Relaxed surfaces of Rb4S3Se (P31m)

Miller indices refer to the conventional cell with roughly a = 8.9 Å, c = 12.2 Å. A slab's termination, or an adsorbate's site, needn't be the most stable one. Unless it was free, the lattice is the bulk crystal's, which may come from another functional.

A (10-12) slab (36 Rb, 27 S and 9 Se atoms), relaxed in r2SCAN+rVV10 with the first 26 atoms held:
72
Lattice="8.9679 0 0 0 19.644 0 0 0 30.182" pbc="T T F"
Rb 2.816 3.715 12.723
Rb 7.19 13.522 12.704
Rb 1.576 7.628 13.318
Rb 6.111 17.574 13.335
S 4.484 0.99 13.432
Se 0 10.748 13.35
Rb 3.131 11.669 14.139
Rb 7.56 1.786 14.216
S 0 4.842 14.18
S 4.484 14.674 14.193
Se 4.484 8.701 14.935
Rb 5.816 5.469 14.989
S 0 18.587 15.017
S 4.484 2.299 15.124
Rb 1.231 15.346 15.06
S 0 12.144 15.153
S 0 6.144 15.861
Rb 7.615 9.235 16.024
Se 4.484 16.057 15.978
Rb 3.076 19.146 15.984
S 0 0.252 16.709
Rb 1.576 3.311 16.661
S 4.484 10.097 16.738
Rb 6.111 13.118 16.785
Rb 2.706 7.381 17.459
Rb 7.3 17.218 17.478
Rb 1.687 18.007 8.423
Se 4.62 16.823 8.619
S 0.179 7.186 8.748
Rb 5.988 13.685 8.674
Rb 1.459 4.18 8.758
S 0.113 1.136 9.304
Rb 3.261 7.909 9.251
S 4.448 11.042 9.417
Rb 7.366 18.02 9.756
Se 8.964 15.068 9.991
S 4.42 4.975 10.239
Rb 1.346 11.503 10.202
Rb 5.659 1.852 10.319
S 4.276 18.234 10.382
S 0.254 8.412 10.49
Rb 7.541 5.67 11.082
Se 8.895 2.394 11.183
S 4.486 12.254 11.165
Rb 3.112 15.262 11.255
Rb 6.172 9.392 11.678
S 4.462 6.34 11.886
S 0.018 16.269 11.932
Rb 1.661 19.311 12.165
Rb 1.657 11.44 18.046
Se 4.473 4.65 18.147
S 8.936 14.481 18.202
Rb 6.136 1.498 18.279
S 4.461 18.296 18.872
Rb 7.616 5.429 19.034
S 0.051 8.673 19.026
Rb 3.03 15.281 19.034
Se 0.208 2.511 19.629
Rb 5.834 9.168 19.677
S 4.508 12.38 19.838
Rb 1.347 18.993 19.768
S 4.475 6.096 19.911
S 8.911 15.768 19.912
S 4.435 19.524 20.612
Rb 7.595 12.948 20.688
Rb 3.322 3.039 20.905
Se 0.108 9.854 20.96
Rb 1.548 6.769 21.311
Rb 6.012 16.875 21.321
S 0.237 3.891 21.428
S 4.647 13.8 21.434
Rb 2.636 11.637 22.278

A (11-20) slab (36 Rb, 27 S and 9 Se atoms), relaxed in r2SCAN+rVV10 with the first 24 atoms held:
72
Lattice="12.0257 0 0 0 15.5328 0 0 0 28.2721" pbc="T T F"
Rb 0.032 7.766 12.434
Rb 6.068 7.766 12.544
Rb 6.068 2.439 12.803
Rb 6.068 13.094 12.803
Rb 0.032 2.344 12.858
Rb 0.032 13.189 12.858
S 1.914 0 14.211
Se 4.172 0 14.211
S 7.91 0 14.211
S 10.037 0 14.211
S 1.124 5.178 14.211
S 4.96 5.178 14.211
S 7.1 5.178 14.211
Se 10.869 5.178 14.211
S 1.124 10.355 14.211
S 4.96 10.355 14.211
S 7.1 10.355 14.211
Se 10.869 10.355 14.211
Rb 3.01 7.766 15.442
Rb 8.934 7.766 15.543
Rb 8.934 2.73 15.788
Rb 3.01 2.818 15.838
Rb 3.01 12.715 15.838
Rb 8.934 12.803 15.788
Rb 0.215 0 8.114
Rb 6.124 0 8.175
Rb 6.195 5.283 8.392
Rb 6.195 10.25 8.392
Rb 0.119 5.424 8.495
Rb 0.119 10.109 8.495
Se 4.206 7.766 9.542
Se 10.893 2.585 9.649
S 10.074 7.766 9.63
Se 10.893 12.948 9.649
S 5.007 2.582 9.712
S 5.007 12.95 9.712
S 1.151 2.603 9.766
S 7.149 2.564 9.763
S 7.948 7.766 9.757
S 1.151 12.93 9.766
S 7.149 12.969 9.763
S 1.965 7.766 9.852
Rb 3.052 0 10.988
Rb 8.988 0 11.067
Rb 8.982 5.025 11.305
Rb 8.982 10.507 11.305
Rb 3.077 4.945 11.351
Rb 3.077 10.588 11.351
Rb 11.984 0 16.924
Rb 6.056 0 17.027
Rb 6.036 5.328 17.277
Rb 12.022 5.441 17.344
Rb 12.022 10.092 17.344
Rb 6.036 10.205 17.277
S 1.13 2.583 18.618
S 7.877 7.766 18.638
S 1.13 12.95 18.618
S 7.096 2.591 18.711
S 1.941 7.766 18.666
S 10.009 7.766 18.694
S 7.096 12.942 18.711
S 4.96 2.583 18.756
Se 10.893 2.598 18.849
Se 4.21 7.766 18.793
S 4.96 12.95 18.756
Se 10.893 12.935 18.849
Rb 2.985 0 19.681
Rb 8.871 0 19.885
Rb 2.955 4.926 20.03
Rb 2.955 10.607 20.03
Rb 8.871 5.063 20.072
Rb 8.871 10.47 20.072

A (10-12) slab (36 Rb, 27 S and 9 Se atoms), relaxed in r2SCAN+rVV10 with the first 24 atoms held:
72
Lattice="8.9679 0 0 0 19.644 0 0 0 29.5685" pbc="T T F"
Rb 6.06 1.487 12.704
Se 4.484 4.607 12.736
Rb 1.627 11.433 12.721
S 0 14.493 12.819
Rb 7.615 5.528 13.526
S 0 8.533 13.579
Rb 3.076 15.289 13.603
S 4.484 18.345 13.566
Se 0 2.56 14.321
Rb 5.714 9.205 14.446
S 4.484 12.446 14.403
Rb 1.332 18.972 14.376
S 4.484 6.003 14.539
S 0 15.802 14.51
S 4.484 0.003 15.248
Rb 3.131 3.094 15.411
Se 0 9.916 15.364
Rb 7.56 13.005 15.371
Rb 6.06 16.813 16.047
S 0 3.956 16.124
S 4.484 13.755 16.095
Rb 1.627 6.977 16.171
Rb 7.19 1.24 16.845
Rb 2.816 11.077 16.864
Se 8.883 11.188 8.016
Rb 1.249 7.914 8.082
Rb 5.875 17.756 8.121
S 4.612 1.226 8.161
Rb 3.199 11.751 8.604
Rb 7.723 1.867 8.669
S 4.41 14.888 8.734
S 8.925 5.056 8.8
Rb 5.782 5.438 9.517
Se 4.363 8.731 9.571
Rb 1.218 15.289 9.588
S 8.833 18.588 9.705
S 4.75 2.303 9.986
S 0.273 12.136 10.046
Rb 2.994 19.21 10.394
Rb 7.537 9.339 10.493
S 8.866 6.206 10.591
Se 4.382 16.059 10.672
Rb 6.208 13.131 10.934
Rb 1.684 3.34 10.957
S 8.931 0.267 11.385
S 4.446 10.101 11.398
Rb 2.676 7.355 12.047
Rb 7.254 17.179 12.085
Rb 6.128 5.319 17.314
Rb 1.583 15.004 17.267
Se 8.933 18.102 17.784
S 4.469 8.367 17.88
Rb 3.081 19.267 18.157
Rb 7.503 9.406 18.28
S 4.454 2.671 18.445
S 8.942 12.42 18.415
Rb 1.193 3.196 19.145
Rb 5.775 12.952 19.091
Se 4.3 16.193 19.074
S 8.731 6.508 19.225
S 4.415 9.676 19.574
S 8.939 19.496 19.602
Rb 2.738 6.848 20.063
S 8.931 13.724 20.1
Rb 7.269 16.59 20.202
Se 4.43 3.905 20.35
S 4.464 17.762 20.728
Rb 5.981 0.985 20.775
S 8.946 7.952 20.792
Rb 1.456 10.897 20.783
Rb 1.594 16.694 20.8
Rb 6.058 6.97 20.877

A (11-22) slab (36 Rb, 27 S and 9 Se atoms), relaxed in r2SCAN+rVV10 with the first 24 atoms held:
72
Lattice="15.0013 0 0 0 15.5328 0 0 0 26.274" pbc="T T F"
Se 6.025 7.766 11.545
S 13.407 0 11.633
Rb 1.643 0 12.594
Rb 9.228 7.766 12.669
S 11.702 0 12.904
Rb 9.384 2.439 12.876
Rb 1.897 5.423 12.935
S 4.215 7.766 12.894
Rb 1.897 10.11 12.935
Rb 9.384 13.094 12.876
Rb 5.829 0 13.225
S 3.581 2.589 13.367
S 11.052 5.178 13.389
Rb 13.319 7.766 13.359
S 11.052 10.355 13.389
S 3.581 12.944 13.367
Rb 6.066 4.949 13.543
Rb 6.066 10.584 13.543
Rb 13.465 2.73 13.556
Rb 13.465 12.803 13.556
Se 1.754 2.589 14.73
S 9.338 5.178 14.667
S 9.338 10.355 14.667
Se 1.754 12.944 14.73
Se 3.349 0 7.868
S 10.859 7.766 8.216
Rb 6.626 0 8.828
Rb 14.052 7.766 8.763
Rb 6.996 5.346 9.189
Rb 6.996 10.187 9.189
Rb 14.538 2.315 9.313
Rb 14.538 13.218 9.313
S 1.729 0 9.447
S 9.084 7.766 9.378
S 8.531 2.579 9.645
S 1.051 5.155 9.636
S 1.051 10.378 9.636
S 8.531 12.954 9.645
Rb 2.982 7.766 9.949
Rb 10.531 0 9.974
Rb 3.497 2.652 10.05
Rb 3.497 12.881 10.05
Rb 10.86 5.14 10.067
Rb 10.86 10.393 10.067
S 6.78 2.582 10.872
S 6.78 12.951 10.872
Se 14.191 5.183 10.956
Se 14.191 10.35 10.956
Se 8.658 0 15.057
S 1.082 7.766 15.138
S 6.872 0 16.441
Rb 11.809 0 16.42
Rb 4.233 7.766 16.378
S 14.413 7.766 16.45
Rb 12.05 5.411 16.526
Rb 12.05 10.121 16.526
Rb 4.584 2.364 16.558
Rb 4.584 13.169 16.558
S 13.753 2.712 16.731
S 6.261 5.09 16.666
S 6.261 10.443 16.666
S 13.753 12.821 16.731
Rb 8.012 7.766 17.018
Rb 0.499 0 17.117
Rb 8.716 2.796 17.207
Rb 8.716 12.737 17.207
Rb 1.173 5.053 17.272
Rb 1.173 10.48 17.272
S 12.07 2.707 18.042
S 12.07 12.826 18.042
Se 4.673 5.101 18.301
Se 4.673 10.431 18.301

A (10-13) slab (36 Rb, 27 S and 9 Se atoms), relaxed in r2SCAN+rVV10 with the first 30 atoms held:
72
Lattice="8.9679 0 0 4.4839 26.2196 0 0 0 28.625" pbc="T T F"
Rb 7.56 4.95 12.195
Rb 10.299 10.999 12.299
Rb 7.615 17.25 12.587
Se 8.968 14.187 12.831
Rb 10.595 23.203 12.867
S 4.484 5.557 13.044
S 8.968 20.196 13.184
Rb 2.816 2.783 13.314
S 4.484 11.505 13.279
S 8.968 26.194 13.517
Rb 6.06 8.573 13.551
S 4.484 17.533 13.67
Rb 3.131 14.514 13.999
Rb 5.714 20.699 14.159
Rb 7.56 0.616 14.433
Rb 1.576 6.524 14.609
S 4.484 23.894 14.705
S 8.968 15.233 14.857
S 8.968 3.628 14.951
Rb 7.19 12.431 15.074
Se 8.968 9.586 15.206
Se 8.968 21.232 15.191
S 4.484 0.956 15.418
Rb 10.595 18.195 15.451
Rb 7.56 24.269 15.757
Rb 5.816 4.098 15.861
Rb 3.131 10.349 16.149
Se 4.484 7.286 16.393
Rb 6.111 16.301 16.429
S 4.484 24.875 16.606
Rb 6.116 24.581 8.117
Se 9.086 23.532 8.17
Se 4.573 21.579 9.268
S 8.972 0.978 9.492
Rb 1.526 3.86 9.466
Rb 11.822 24.322 9.516
Rb 6.779 8.869 9.637
S 9.098 6.808 9.921
S 8.706 24.585 10.166
Rb 7.665 21.44 10.363
Rb 5.67 1.416 10.571
Rb 3.05 7.571 10.985
S 4.428 4.617 11.112
S 4.566 10.589 11.342
Rb 5.941 13.564 11.291
Rb 11.938 19.44 11.365
S 4.601 22.344 11.421
Se 8.889 1.846 11.587
Se 4.501 16.56 11.608
S 8.922 7.917 11.741
Rb 6.123 25.19 12.039
S 4.464 13.341 16.659
Rb 11.775 22.035 16.785
S 8.866 4.481 16.891
Rb 1.548 1.788 17.075
S 4.447 19.331 17.069
S 8.956 10.711 17.176
Rb 7.748 7.628 17.692
Rb 10.262 13.894 17.786
S 9.209 17.02 18.075
Rb 7.506 19.72 18.062
Rb 10.512 25.629 18.107
S 4.727 8.496 18.281
S 8.957 22.832 18.326
Se 4.564 14.276 18.722
Rb 6.055 11.35 18.843
S 4.406 20.342 18.951
Rb 3.245 17.304 19.426
Rb 5.959 23.19 19.398
S 9.137 17.861 20.032
S 8.999 23.841 20.207
Rb 10.379 20.839 20.513

A (11-23) slab (48 Rb, 36 S and 12 Se atoms), relaxed in r2SCAN+rVV10 with the first 36 atoms held:
96
Lattice="15.5328 0 0 -7.7664 18.0435 0 0 0 28.8374" pbc="T T F"
S 7.766 16.718 12.543
S 7.766 4.618 12.622
Rb 0 6.267 12.624
Rb 0 2.039 12.84
Rb 4.949 6.562 12.888
Rb 10.584 6.562 12.888
Rb 5.423 2.355 13.123
Rb 10.11 2.355 13.123
S 2.589 4.092 13.211
S 12.944 4.092 13.211
S 5.178 9.992 13.339
S 10.355 9.992 13.339
Se 0 9.466 13.927
S 7.766 15.301 14.128
Rb 0 16.976 14.252
Rb 0 12.83 14.39
Rb -5.036 17.158 14.415
Rb 5.036 17.158 14.415
Rb -5.327 13.023 14.563
Rb 5.327 13.023 14.563
S -2.589 14.76 14.732
S 2.589 14.76 14.732
Se 2.589 2.572 14.91
Se 12.944 2.572 14.91
S 7.766 2.017 15.531
S 0 7.961 15.61
Rb 7.766 9.609 15.613
Rb 7.766 5.382 15.829
Rb -2.818 9.905 15.877
Rb 2.818 9.905 15.877
Rb -2.344 5.698 16.111
Rb 2.344 5.698 16.111
S 5.178 7.435 16.199
S 10.355 7.435 16.199
S -2.589 13.335 16.327
S 2.589 13.335 16.327
Se 0 1.379 7.797
Rb 0 9.947 8.476
Rb 0 5.629 8.57
S -2.457 7.681 8.818
S 2.457 7.681 8.818
S 0 13.252 9.583
Rb 0 16.682 9.711
Rb 7.766 2.97 9.763
Rb 3.059 3.587 9.775
Rb 12.474 3.587 9.775
S 0 2.304 9.86
Rb -5.619 17.83 9.927
Rb 5.619 17.83 9.927
S 5.249 0.821 10.197
S 10.284 0.821 10.197
S -2.45 6.562 10.628
S 2.45 6.562 10.628
Se 7.766 6.049 10.87
Rb 7.766 9.405 11.233
S 0 11.886 11.223
Rb -2.556 9.63 11.4
Rb 2.556 9.63 11.4
Rb 7.766 13.556 11.407
Rb -2.666 13.709 11.402
Rb 2.666 13.709 11.402
S 5.258 11.461 11.784
S 10.275 11.461 11.784
Se -2.681 17.248 11.797
Se 2.681 17.248 11.797
Se 7.766 12.807 16.939
S 7.766 0.624 17.147
Rb 0 2.286 17.124
Rb 5.084 2.529 17.232
Rb 10.449 2.529 17.232
Rb 7.766 16.182 17.487
Rb -2.433 16.373 17.528
Rb 2.433 16.373 17.528
S 2.649 0.155 17.756
S 12.884 0.155 17.756
Se 5.154 5.946 17.942
Se 10.379 5.946 17.942
Rb 0 12.563 18.547
S 0 5.228 18.603
S 7.766 11.36 18.679
Rb 0 8.807 18.906
Rb -4.952 13.166 18.885
Rb 4.952 13.166 18.885
S -2.667 10.749 18.966
S 2.667 10.749 18.966
Rb 5.438 9.07 19.097
Rb 10.095 9.07 19.097
S -5.087 16.698 19.285
S 5.087 16.698 19.285
S 0 3.878 20.255
Rb -2.568 6.205 20.304
Rb 2.568 6.205 20.304
Rb 2.253 1.434 20.59
Rb 13.28 1.434 20.59
Se -2.663 9.53 20.885
Se 2.663 9.53 20.885

A (0001) slab (12 Rb, 9 S and 3 Se atoms), relaxed in r2SCAN+rVV10 with the first 9 atoms held:
24
Lattice="8.9679 0 0 -4.4839 7.7664 0 0 0 27.1368" pbc="T T F"
Rb 5.816 0 11.923
Rb 1.576 2.73 11.923
Rb -2.908 5.036 11.923
S 0 0 13.027
Se 4.484 2.589 13.859
Se 0 5.178 13.859
Rb 2.706 0 15.047
Rb -1.353 2.344 15.047
Rb 3.131 5.423 15.047
S 4.484 2.589 8.304
S 0 5.178 8.304
Rb 2.875 0 8.953
Rb -1.437 2.489 8.953
Rb 3.047 5.277 8.953
S 4.484 2.589 10.437
S 0 5.178 10.437
S 0 0 10.904
S 4.484 2.589 16.184
S 0 5.178 16.184
S 0 0 16.919
Rb 5.871 0 17.804
Rb 1.548 2.682 17.804
Rb -2.936 5.085 17.804
Se 0 0 19.195

A (11-21) slab (36 Rb, 27 S and 9 Se atoms), relaxed in r2SCAN+rVV10 with the first 29 atoms held:
72
Lattice="15.0013 0 0 -6.9598 13.2891 0 0 0 28.5363" pbc="T T F"
S 9.338 0.401 12.095
S 12.018 4.831 12.095
Rb 1.94 4.713 12.184
Rb 6.195 5.329 12.151
Rb 4.767 9.384 12.184
Se -0.935 9.644 12.37
Rb 3.515 0.613 12.549
Rb 9.129 9.891 12.549
S -2.745 10.739 13.159
S 6.262 2.263 13.435
S 8.942 6.692 13.435
Rb 9.482 3.34 13.929
Se 4.434 3.369 14.232
Se 7.115 7.798 14.232
Rb -2.839 7.502 14.3
Rb 1.427 8.214 14.347
Rb 0.079 12.323 14.3
S -5.874 12.632 14.523
Rb -1.254 3.609 14.59
Rb 4.262 12.725 14.59
S 14.383 0.374 15.266
S 1.412 5.197 15.549
S 4.093 9.627 15.549
Rb 4.621 6.281 16.156
S -0.303 6.235 16.296
S 2.378 10.665 16.296
Rb 2.087 1.928 16.385
Rb 7.301 10.546 16.385
Rb -3.445 11.162 16.353
Rb -6.014 12.717 7.947
Se 8.665 3.834 8.113
Rb 3.869 4.012 8.359
Rb 6.282 8 8.359
S 6.901 4.901 9.06
S 3.693 0.797 9.183
S 9.049 9.648 9.183
Se 1.827 1.9 9.918
Se 7.206 10.789 9.918
Rb -3.04 10.917 9.985
Rb 11.092 2.366 10.077
Rb 6.876 1.848 10.202
Rb 9.595 6.34 10.202
S 3.768 6.797 10.215
Rb -0.936 6.75 10.436
Rb 1.628 10.986 10.436
S 2.08 7.819 11.01
S -1.287 3.768 11.333
S 4.107 12.681 11.333
Rb 14.263 0.447 11.981
Se 11.386 2.188 16.485
Rb 6.457 2.454 16.813
Rb 8.863 6.431 16.813
S 9.597 3.27 17.343
S -3.352 8.037 17.513
S -0.633 12.53 17.513
Rb -0.407 9.324 18.027
Rb 9.532 0.094 18.521
Se 4.541 0.253 18.51
Rb 12.381 4.801 18.521
Se 9.924 9.149 18.51
Rb 13.649 0.818 18.712
S 6.369 5.223 18.719
Rb 1.565 5.337 18.821
Rb 4.039 9.427 18.821
S 1.497 2.219 19.539
S 4.666 6.254 19.469
S 6.77 10.933 19.539
Rb -5.222 12.238 20.225
S -0.165 3.277 20.361
S 5.062 11.915 20.361
Rb 4.517 3.128 20.461
Rb 7.366 7.836 20.461

A (11-21) slab (36 Rb, 27 S and 9 Se atoms), relaxed in r2SCAN+rVV10 with the first 30 atoms held:
72
Lattice="15.0013 0 0 -6.9598 13.2891 0 0 0 28.4577" pbc="T T F"
Se 1.754 1.965 12.036
Se 7.115 10.824 12.036
Rb 6.802 1.669 12.105
Rb 9.719 6.49 12.105
Rb 11.067 2.381 12.151
S 3.767 6.798 12.327
Rb -1.099 6.892 12.394
Rb 1.427 11.065 12.394
S 2.062 7.83 13.07
S -1.268 3.793 13.353
S 4.093 12.653 13.353
Rb 14.261 0.448 13.96
S 9.338 0.401 14.101
S 12.018 4.831 14.101
Rb 1.94 4.713 14.189
Rb 6.195 5.329 14.157
Rb 4.767 9.384 14.189
Se -0.935 9.644 14.376
Rb 3.515 0.613 14.555
Rb 9.129 9.891 14.555
S -2.745 10.739 15.165
S 6.262 2.263 15.441
S 8.942 6.692 15.441
Rb 9.482 3.34 15.935
Se 4.434 3.369 16.238
Se 7.115 7.798 16.238
Rb -2.839 7.502 16.306
Rb 0.079 12.323 16.306
Rb 1.427 8.214 16.353
S -5.874 12.632 16.529
Rb -1.292 9.86 7.986
Rb 8.631 0.978 8.174
Rb 11.18 5.189 8.174
S 13.38 0.981 8.289
S 11.64 2.034 8.919
S -1.125 6.787 9.07
S 1.507 11.137 9.07
S -2.856 7.794 9.831
S -0.188 12.203 9.831
Rb 1.805 7.986 9.921
Rb -6.111 12.776 9.893
Se 8.665 3.834 10.019
Rb -0.701 3.477 10.077
Rb 4.636 12.297 10.077
Rb 3.925 3.925 10.47
Rb 6.385 7.991 10.47
S 6.933 4.882 11.023
S 3.557 0.841 11.205
S 8.947 9.748 11.205
Rb -2.851 10.803 11.794
Rb -1.261 3.592 16.651
Rb 4.274 12.74 16.651
S 14.378 0.377 17.25
S 1.435 5.153 17.502
S 4.143 9.627 17.502
Rb 4.367 6.435 18.137
S -0.235 6.215 18.316
S 2.427 10.613 18.316
Rb 2.07 1.869 18.502
Rb 7.346 10.588 18.502
Se 11.361 2.203 18.643
Rb -3.558 11.23 18.565
Rb 6.426 2.404 18.752
Rb 8.893 6.481 18.752
S 9.512 3.322 19.332
S -3.38 8.056 19.391
S -0.663 12.546 19.391
Rb -0.336 9.281 19.976
Rb 9.306 0.086 20.332
Rb 12.283 5.005 20.332
Se 4.642 0.356 20.51
Se 9.88 9.012 20.51

A (11-23) slab (48 Rb, 36 S and 12 Se atoms), relaxed in r2SCAN+rVV10 with the first 36 atoms held:
96
Lattice="15.5328 0 0 -7.7664 18.0435 0 0 0 28.6501" pbc="T T F"
Se 0 2.78 12.323
S 7.766 8.615 12.524
Rb 0 10.29 12.648
Rb 0 6.144 12.786
Rb 5.036 10.472 12.811
Rb 10.496 10.472 12.811
Rb 5.327 6.337 12.959
Rb 10.205 6.337 12.959
S -2.589 8.075 13.128
S 2.589 8.075 13.128
Se -5.178 13.93 13.306
Se 5.178 13.93 13.306
S 0 13.375 13.927
S 0 1.275 14.006
Rb 7.766 2.924 14.009
Rb 0 16.739 14.225
Rb 2.818 3.219 14.273
Rb 12.715 3.219 14.273
Rb -5.423 17.056 14.507
Rb 5.423 17.056 14.507
S 5.178 0.749 14.595
S 10.355 0.749 14.595
S -2.589 6.649 14.723
S 2.589 6.649 14.723
Se 7.766 6.123 15.311
S 0 11.958 15.513
Rb 7.766 13.633 15.637
Rb 7.766 9.487 15.774
Rb -2.73 13.815 15.8
Rb 2.73 13.815 15.8
Rb -2.439 9.68 15.947
Rb 2.439 9.68 15.947
S 5.178 11.418 16.117
S 10.355 11.418 16.117
Se -2.589 17.273 16.295
Se 2.589 17.273 16.295
S 0 5.17 7.889
Rb 0 14.129 8.241
Rb 0 9.847 8.265
S -2.394 11.916 8.659
S 2.394 11.916 8.659
Se 0 17.426 9.286
Rb 7.766 2.813 9.662
Rb 2.27 3.483 9.661
Rb 13.263 3.483 9.661
Rb 7.766 7.148 9.679
Rb -2.839 7.272 9.679
Rb 2.839 7.272 9.679
S 0 5.737 9.912
S 5.227 4.815 10.095
S 10.305 4.815 10.095
Se -2.53 10.472 10.406
Se 2.53 10.472 10.406
S 7.766 10.058 10.976
Rb 7.766 13.338 11.044
S 0 16.007 11.062
Rb 7.766 17.507 11.299
Rb -2.702 17.849 11.31
Rb 2.702 17.849 11.31
Rb -2.438 13.66 11.366
Rb 2.438 13.66 11.366
S 5.101 3.312 11.614
S 10.431 3.312 11.614
S -5.223 15.506 11.657
S 5.223 15.506 11.657
Rb 0 6.19 16.792
S 7.766 16.731 16.94
S 7.766 4.677 17.063
Rb 4.99 6.631 17.052
Rb 10.543 6.631 17.052
Rb 0 2.032 17.33
Rb 5.372 2.399 17.404
Rb 10.161 2.399 17.404
S 2.627 4.182 17.629
S 12.905 4.182 17.629
S 5.123 9.995 17.726
S 10.41 9.995 17.726
Se 0 9.202 18.385
S 7.766 15.329 18.539
Rb 0 16.57 18.677
Rb 0 12.831 18.819
Rb -5.034 17.105 18.832
Rb 5.034 17.105 18.832
S -2.69 14.742 18.91
S 2.69 14.742 18.91
Rb -5.426 13.012 18.962
Rb 5.426 13.012 18.962
Se 2.68 2.636 19.315
Se 12.852 2.636 19.315
Rb -2.678 10.229 20.111
Rb 2.678 10.229 20.111
S 0 7.98 20.304
Rb -2.255 5.604 20.448
Rb 2.255 5.604 20.448
S -2.684 13.389 20.552
S 2.684 13.389 20.552
